Relaxed point defects in BiAlB2O6 (R-3)

Each is one defect in a periodic cell, named by the atoms that it adds and removes. Nearby atoms may have rearranged, and its site needn't be the most stable one. Unless it was free, the lattice is the bulk crystal's, which may come from another functional.

Al in place of one O atom (Al9B16Bi8O47, charge +4, atomic moments summing to 0.8 μB), loosely relaxed in r2SCAN:
80
Lattice="-4.7766 -8.2733 0 -9.5532 0 0 -4.7766 -2.7578 -10.3094" pbc="T T T"
Bi -14.277 -10.988 -10.293
Bi -4.907 -2.872 -10.306
O -9.032 -6.705 -9.15
O -10.826 -5.166 -9.074
O -8.513 -9.51 -9.027
B -9.49 -5.406 -8.991
B -16.687 -9.664 -8.918
O -13.308 -9.329 -8.871
O -15.893 -8.535 -8.919
O -6.049 -5.206 -8.891
O -13.35 -4.435 -8.868
O -8.583 -4.384 -8.896
O -11.374 -2.636 -8.854
B -11.957 -9.569 -8.723
O -6.656 -2.57 -8.75
O -11.126 -8.453 -8.649
B -14.288 -5.364 -8.592
Al -9.439 -8.197 -8.348
O -13.806 -6.637 -8.177
Al -11.826 -4.119 -7.786
Al -14.502 -8.389 -7.709
Al -7.119 -4.175 -7.715
B -12.793 -6.747 -7.097
O -14.729 -9.908 -6.777
O -8.646 -7.803 -6.77
O -12.044 -5.716 -6.753
B -7.439 -6.95 -6.675
O -7.713 -5.641 -6.671
O -5.513 -4.146 -6.663
O -10.319 -3.928 -6.664
B -9.438 -2.899 -6.741
O -12.895 -3.077 -6.605
O -8.086 -3.056 -6.57
B -4.696 -3.051 -6.601
O -13.06 -7.933 -6.511
O -15.781 -7.534 -6.475
O -5.367 -1.819 -6.433
Al -9.174 -8.998 -5.555
Bi -7.392 -1.406 -5.173
Bi -9.763 -5.505 -5.073
Bi -11.386 -1.391 -5.066
Bi -4.893 -5.638 -4.907
O -10.429 -7.953 -4.634
O -6.368 -3.018 -3.777
B -9.416 -8.141 -3.652
B -7.208 -4.103 -3.695
O -3.875 -3.958 -3.698
O -8.581 -3.938 -3.734
O -4.234 -1.213 -3.704
O -11.557 -5.462 -3.627
O -6.656 -5.377 -3.637
B -12.061 -4.172 -3.609
O -11.14 -3.165 -3.589
O -9.103 -1.297 -3.566
B -14.259 -8.247 -3.455
O -6.037 -7.933 -3.548
O -13.332 -7.246 -3.534
O -8.617 -7.092 -3.482
Al -4.865 -2.689 -2.616
Al -9.57 -2.803 -2.533
Al -7.112 -6.86 -2.425
Al -12.094 -6.701 -2.295
O -5.84 -1.402 -1.68
O -10.443 -6.562 -1.504
B -9.509 -5.546 -1.48
O -8.019 -2.366 -1.461
O -3.39 -2.396 -1.49
B -2.442 -1.397 -1.513
B -7.184 -1.25 -1.532
O -7.562 -8.356 -1.375
O -12.483 -8.26 -1.371
O -8.167 -5.774 -1.365
O -13.047 -5.496 -1.363
B -4.862 -5.373 -1.384
O -9.904 -4.232 -1.393
O -5.45 -4.111 -1.437
O -10.664 -1.75 -1.432
O -5.644 -6.487 -1.306
Bi -7.231 -3.982 -0.107
Bi -11.821 -3.93 -0.124

Bi in place of one O atom (Al8B16Bi9O47, charge +4, atomic moments summing to 0.8 μB), loosely relaxed in r2SCAN:
80
Lattice="-4.7766 -8.2733 0 -9.5532 0 0 -4.7766 -2.7578 -10.3094" pbc="T T T"
Bi -9.462 -2.849 -10.3
O -8.439 -9.507 -9.03
B -16.639 -9.709 -8.922
O -13.309 -9.426 -8.935
O -15.821 -8.608 -8.932
O -11.018 -8.648 -8.903
B -14.329 -5.284 -8.861
O -6.114 -5.221 -8.932
O -13.482 -4.24 -8.871
B -11.951 -9.666 -8.811
O -9.133 -6.854 -8.768
O -10.976 -5.352 -8.753
O -11.326 -2.686 -8.83
O -6.739 -2.686 -8.758
O -13.732 -6.575 -8.709
B -9.615 -5.566 -8.712
O -8.719 -4.52 -8.743
Al -9.402 -8.459 -7.953
Al -14.454 -8.59 -7.754
Al -7.152 -4.171 -7.767
Al -11.97 -4.052 -7.756
B -13.057 -6.66 -7.498
O -12.904 -7.903 -7.008
O -8.089 -7.984 -6.67
O -15.329 -7.346 -6.665
B -7.094 -7.034 -6.728
O -12.67 -5.578 -6.747
O -14.778 -9.917 -6.585
O -10.071 -9.613 -6.648
O -7.415 -5.682 -6.632
B -9.654 -2.957 -6.605
O -12.987 -2.87 -6.617
B -4.787 -2.63 -6.63
O -10.544 -3.973 -6.532
O -5.7 -3.683 -6.494
O -8.296 -3.276 -6.456
Bi -11.391 -7.1 -5.438
Bi -4.969 -5.38 -5.087
Bi -9.026 -5.339 -5.127
Bi -7.299 -1.787 -5.064
Bi -11.905 -1.372 -5.098
O -13.301 -7.204 -3.763
O -11.377 -5.515 -3.767
B -14.243 -8.238 -3.687
O -6.027 -7.96 -3.712
O -8.591 -7.236 -3.702
O -6.735 -5.388 -3.659
B -11.887 -4.199 -3.711
O -3.7 -3.976 -3.735
O -11.025 -3.136 -3.682
O -9.041 -1.282 -3.694
O -8.425 -3.754 -3.59
O -6.178 -3.085 -3.621
O -4.187 -1.314 -3.631
B -9.435 -8.305 -3.545
O -10.812 -8.12 -3.479
B -7.102 -4.085 -3.478
Al -7.116 -6.916 -2.548
Al -9.563 -2.751 -2.492
Al -4.684 -2.725 -2.517
Al -11.862 -6.932 -2.387
O -5.58 -6.527 -1.539
O -12.893 -5.708 -1.486
O -8.144 -5.71 -1.491
B -4.69 -5.499 -1.543
O -5.171 -4.204 -1.457
O -10.554 -1.618 -1.483
B -2.341 -1.368 -1.504
O -12.431 -8.373 -1.36
O -7.557 -8.343 -1.445
O -10.358 -6.601 -1.365
B -9.507 -5.527 -1.435
O -10.026 -4.241 -1.379
O -8.029 -2.455 -1.398
O -3.229 -2.415 -1.421
O -5.803 -1.64 -1.405
B -7.157 -1.393 -1.421
Bi -4.864 -8.237 -0.087
Bi -7 -4.166 -0.11
Bi -11.935 -4.111 -0.048
